Relaxed surfaces of Cs4I3CN (R3m)

Miller indices refer to the conventional cell with roughly a = 12.8 Å, c = 7.8 Å. A slab's termination, or an adsorbate's site, needn't be the most stable one. Unless it was free, the lattice is the bulk crystal's, which may come from another functional.

A (11-23) slab (5 C, 20 Cs, 15 I and 5 N atoms), relaxed in r2SCAN with the first 17 atoms held:
45
Lattice="7.895 0 0 2.6205 19.6861 0 0 0 28.9465" pbc="T T F"
I 2.647 9.1 12.182
I 7.833 18.981 12.215
Cs 3.98 18.96 12.327
C 5.137 5.69 13.08
Cs 6.684 15.233 13.232
Cs 0.991 5.622 13.434
I 2.647 15.512 13.421
N 5.53 5.481 14.165
I 7.922 2.065 14.627
Cs 4.063 2.396 14.555
I 5.213 11.947 14.661
Cs 9.254 11.925 14.772
C 5.137 18.342 15.525
Cs 4.063 8.198 15.677
I 7.922 8.478 15.866
Cs 8.886 18.273 15.879
N 5.53 18.132 16.61
Cs 6.025 19.516 8.66
C 9.614 19.458 8.727
N 2.798 19.505 9.182
I 5.268 15.966 9.61
I 7.617 6.295 9.776
Cs 9.244 16.245 9.814
Cs 3.773 6.284 10.001
Cs 6.834 2.577 10.754
I 2.808 2.813 10.909
C 8.357 12.927 11.046
Cs 3.933 12.663 11.081
N 7.332 12.45 11.352
Cs 6.758 9.366 12.097
I 7.964 14.748 17.019
I 2.395 4.933 17.126
Cs 4.095 14.973 17.061
Cs 6.363 4.924 17.235
Cs 1.393 1.139 18.076
C 2.67 11.609 18.15
I 5.257 1.407 18.278
Cs 6.291 11.326 18.321
N 1.726 11.157 18.677
Cs 1.538 8.071 19.406
I 5.403 7.847 19.512
I 2.655 17.532 19.554
Cs 6.642 17.557 19.565
Cs 9.614 13.904 20.562
I 5.638 14.076 20.83
